Relaxed structures: In(101) on SrF2(111) (fluorite structure)

The metal film is strained to fit the substrate, and the learned potential PET-MAD placed it. DFT then relaxed the substrate's upper half and the film's two nearest planes, with the rest of the film rigid.

The interface (54 F, 56 In and 27 Sr atoms), relaxed in r2SCAN+rVV10:
137
Lattice="8.1506 7.0586 0 -6.1129 10.5879 0 0 0 30.5123" pbc="T T F"
F 0.007 2.352 5.5
F -2.031 5.881 5.5
F 2.044 5.881 5.5
F 6.12 5.881 5.5
F -4.069 9.411 5.5
F 0.007 9.411 5.5
F 4.082 9.411 5.5
F -2.031 12.94 5.5
F 2.044 12.94 5.5
Sr 0.004 4.706 6.324
Sr 4.08 4.706 6.324
Sr -2.033 8.235 6.324
Sr 2.042 8.235 6.324
Sr 6.117 8.235 6.324
Sr -4.071 11.764 6.324
Sr 0.004 11.764 6.324
Sr 4.08 11.764 6.324
Sr 2.042 15.294 6.324
F -2.032 3.53 7.173
F 2.043 3.53 7.173
F -4.07 7.059 7.173
F 0.005 7.059 7.173
F 4.081 7.059 7.173
F -6.107 10.589 7.173
F -2.032 10.589 7.173
F 2.043 10.589 7.173
F 0.005 14.118 7.173
F 0.002 4.705 8.812
F 4.077 4.705 8.812
F -2.036 8.234 8.812
F 2.039 8.234 8.812
F 6.115 8.234 8.812
F -4.074 11.764 8.812
F 0.002 11.764 8.812
F 4.077 11.764 8.812
F 2.039 15.293 8.812
Sr 0 0 9.662
Sr -2.038 3.529 9.662
Sr 2.038 3.529 9.662
Sr -4.075 7.059 9.662
Sr 0 7.059 9.662
Sr 4.075 7.059 9.662
Sr -2.038 10.588 9.662
Sr 2.038 10.588 9.662
Sr 0 14.117 9.662
F 0.002 2.349 10.517
F -2.044 5.879 10.519
F 2.036 5.882 10.518
F 6.114 5.881 10.505
F -4.079 9.415 10.503
F -0.001 9.413 10.511
F 4.076 9.407 10.513
F -2.033 12.941 10.518
F 2.041 12.941 10.512
F -0.022 7.066 12.148
F -2.048 10.579 12.144
F 2.043 10.585 12.143
F 2.042 3.52 12.152
F 8.137 7.046 12.154
F -4.086 7.081 12.154
F 4.089 7.053 12.15
F 6.108 10.566 12.153
F 0.023 14.13 12.152
Sr -0.004 2.363 13.005
Sr -2.042 5.879 13.01
Sr 2.027 5.882 13.007
Sr 6.099 5.874 12.982
Sr -4.071 9.426 12.974
Sr 0.007 9.412 13.005
Sr 4.066 9.408 13.009
Sr -2.033 12.934 13.009
Sr 2.041 12.918 13
F 0.002 11.765 13.745
F -0.007 4.706 13.752
F 4.097 4.694 13.798
F 2.035 8.228 13.751
F -2.053 8.252 13.842
F -4.089 11.757 13.795
F 4.077 11.767 13.764
F 6.108 8.207 13.857
F 2.046 15.298 13.883
In 2.239 15.519 16.415
In 6.112 7.587 16.534
In -2.619 8.875 16.495
In -4.924 11.435 16.566
In 5.095 4.532 16.698
In 1.92 3.905 16.835
In -0.322 6.477 16.841
In 2.876 6.96 16.849
In 4.517 12.99 16.802
In -1.274 3.514 16.872
In 0.463 9.545 16.902
In 3.63 10.003 16.943
In -1.853 12.019 16.863
In 1.28 12.588 16.889
In 7.652 6.93 19.362
In -4.359 7.988 19.381
In 0.402 2.86 19.524
In 3.593 3.41 19.524
In -1.963 5.446 19.533
In 1.274 5.91 19.542
In 4.506 6.433 19.504
In -1.187 8.47 19.479
In 5.351 9.435 19.545
In -3.459 10.95 19.46
In 0.652 14.546 19.477
In 2.087 8.939 19.566
In -0.247 11.484 19.563
In 2.975 12.013 19.551
In -0.948 1.735 22.209
In 2.254 2.239 22.209
In -0.075 4.76 22.209
In 3.127 5.264 22.209
In 6.329 5.768 22.209
In -2.404 7.28 22.209
In 0.799 7.785 22.209
In 4.001 8.289 22.209
In -4.732 9.801 22.209
In -1.53 10.306 22.209
In 1.672 10.81 22.209
In 4.874 11.314 22.209
In -0.657 13.331 22.209
In 2.545 13.835 22.209
In 0.716 1.128 24.908
In -1.612 3.648 24.908
In 1.59 4.153 24.908
In 4.792 4.657 24.908
In -0.739 6.674 24.908
In 2.463 7.178 24.908
In 5.665 7.682 24.908
In -3.068 9.195 24.908
In 0.134 9.699 24.908
In 3.336 10.203 24.908
In -2.194 12.22 24.908
In 1.008 12.724 24.908
In 4.21 13.228 24.908
In 1.881 15.749 24.908

The strained film alone (56 In atoms), relaxed in r2SCAN+rVV10:
56
Lattice="8.1506 7.0586 0 -6.1129 10.5879 0 0 0 30.5123" pbc="T T F"
In 1.062 0.937 16.73
In 6.008 7.529 16.748
In -2.759 9.002 16.728
In 2.187 15.571 16.687
In -1.292 3.494 16.827
In 1.898 3.978 16.832
In 5.082 4.515 16.781
In -0.433 6.514 16.843
In 2.778 7.002 16.845
In -1.894 12.06 16.841
In 1.288 12.567 16.84
In 4.506 13.04 16.796
In 0.421 9.546 16.867
In 3.628 10.029 16.865
In 0.393 2.885 19.518
In 3.584 3.424 19.534
In -1.968 5.438 19.527
In 1.251 5.928 19.54
In 4.478 6.446 19.508
In 7.666 6.934 19.482
In -4.321 7.974 19.471
In -1.128 8.472 19.527
In 2.107 8.958 19.548
In 5.34 9.455 19.527
In -3.422 10.967 19.501
In -0.228 11.499 19.548
In 2.981 12 19.531
In 0.661 14.532 19.488
In -0.948 1.735 22.209
In 2.254 2.239 22.209
In -0.075 4.76 22.209
In 3.127 5.264 22.209
In 6.329 5.768 22.209
In -2.404 7.28 22.209
In 0.799 7.785 22.209
In 4.001 8.289 22.209
In -4.732 9.801 22.209
In -1.53 10.306 22.209
In 1.672 10.81 22.209
In 4.874 11.314 22.209
In -0.657 13.331 22.209
In 2.545 13.835 22.209
In 0.716 1.128 24.908
In -1.612 3.648 24.908
In 1.59 4.153 24.908
In 4.792 4.657 24.908
In -0.739 6.674 24.908
In 2.463 7.178 24.908
In 5.665 7.682 24.908
In -3.068 9.195 24.908
In 0.134 9.699 24.908
In 3.336 10.203 24.908
In -2.194 12.22 24.908
In 1.008 12.724 24.908
In 4.21 13.228 24.908
In 1.881 15.749 24.908

The substrate's slab alone (54 F and 27 Sr atoms), relaxed in r2SCAN+rVV10:
81
Lattice="8.1506 7.0586 0 -6.1129 10.5879 0 0 0 30.5123" pbc="T T F"
F 0.007 2.352 5.5
F -2.031 5.881 5.5
F 2.044 5.881 5.5
F 6.12 5.881 5.5
F -4.069 9.411 5.5
F 0.007 9.411 5.5
F 4.082 9.411 5.5
F -2.031 12.94 5.5
F 2.044 12.94 5.5
Sr 0.004 4.706 6.324
Sr 4.08 4.706 6.324
Sr -2.033 8.235 6.324
Sr 2.042 8.235 6.324
Sr 6.117 8.235 6.324
Sr -4.071 11.764 6.324
Sr 0.004 11.764 6.324
Sr 4.08 11.764 6.324
Sr 2.042 15.294 6.324
F -2.032 3.53 7.173
F 2.043 3.53 7.173
F -4.07 7.059 7.173
F 0.005 7.059 7.173
F 4.081 7.059 7.173
F -6.107 10.589 7.173
F -2.032 10.589 7.173
F 2.043 10.589 7.173
F 0.005 14.118 7.173
F 0.002 4.705 8.812
F 4.077 4.705 8.812
F -2.036 8.234 8.812
F 2.039 8.234 8.812
F 6.115 8.234 8.812
F -4.074 11.764 8.812
F 0.002 11.764 8.812
F 4.077 11.764 8.812
F 2.039 15.293 8.812
Sr 0 0 9.662
Sr -2.038 3.529 9.662
Sr 2.038 3.529 9.662
Sr -4.075 7.059 9.662
Sr 0 7.059 9.662
Sr 4.075 7.059 9.662
Sr -2.038 10.588 9.662
Sr 2.038 10.588 9.662
Sr 0 14.117 9.662
F 0.001 2.353 10.514
F -2.036 5.882 10.514
F 2.039 5.882 10.514
F 6.114 5.882 10.514
F -4.074 9.411 10.514
F 0.001 9.411 10.514
F 4.077 9.412 10.514
F -2.036 12.941 10.514
F 2.039 12.941 10.514
F -2.036 3.525 12.153
F 2.039 3.526 12.153
F -4.074 7.055 12.153
F 0.001 7.055 12.153
F 4.077 7.055 12.153
F -6.111 10.584 12.153
F -2.036 10.584 12.153
F 2.039 10.584 12.153
F 0.002 14.113 12.153
Sr -0.001 2.35 13.002
Sr -2.038 5.88 13.002
Sr 2.037 5.88 13.002
Sr 6.112 5.88 13.002
Sr -4.076 9.409 13.002
Sr -0.001 9.409 13.002
Sr 4.075 9.409 13.002
Sr -2.038 12.938 13.002
Sr 2.037 12.938 13.002
F 0 4.703 13.824
F 4.075 4.703 13.824
F -2.038 8.232 13.824
F 2.038 8.232 13.824
F 6.113 8.232 13.824
F -4.075 11.762 13.824
F 0 11.762 13.824
F 4.075 11.762 13.824
F 2.038 15.291 13.824

The strained film alone (56 In atoms), relaxed in r2SCAN+rVV10:
56
Lattice="8.1506 7.0586 0 -6.1129 10.5879 0 0 0 30.5123" pbc="T T F"
In -1.277 3.413 16.089
In 1.925 3.917 16.089
In -0.404 6.438 16.089
In 2.798 6.942 16.089
In 6 7.446 16.089
In -2.733 8.959 16.089
In 0.469 9.463 16.089
In 3.671 9.967 16.089
In -5.061 11.48 16.089
In -1.859 11.984 16.089
In 1.343 12.488 16.089
In 4.545 12.992 16.089
In -0.986 15.009 16.089
In 2.216 15.513 16.089
In 0.36 2.819 18.81
In 3.562 3.323 18.81
In -1.969 5.34 18.81
In 1.233 5.844 18.81
In 4.435 6.348 18.81
In 7.637 6.852 18.81
In -4.298 7.861 18.81
In -1.096 8.365 18.81
In 2.106 8.869 18.81
In 5.309 9.373 18.81
In -3.424 10.886 18.81
In -0.222 11.39 18.81
In 2.98 11.894 18.81
In 0.651 14.415 18.81
In 2.136 2.216 21.495
In -0.193 4.737 21.495
In 3.009 5.241 21.495
In 6.211 5.745 21.495
In -2.522 7.258 21.495
In 0.68 7.762 21.495
In 3.882 8.266 21.495
In 7.084 8.77 21.495
In -4.851 9.779 21.495
In -1.648 10.283 21.495
In 1.554 10.787 21.495
In 4.756 11.291 21.495
In -0.775 13.308 21.495
In 2.427 13.812 21.495
In 0.598 1.105 24.194
In -1.73 3.626 24.194
In 1.472 4.13 24.194
In 4.674 4.634 24.194
In -0.857 6.651 24.194
In 2.345 7.155 24.194
In 5.547 7.659 24.194
In -3.186 9.172 24.194
In 0.016 9.676 24.194
In 3.218 10.18 24.194
In -2.313 12.197 24.194
In 0.889 12.701 24.194
In 4.091 13.205 24.194
In 1.763 15.726 24.194
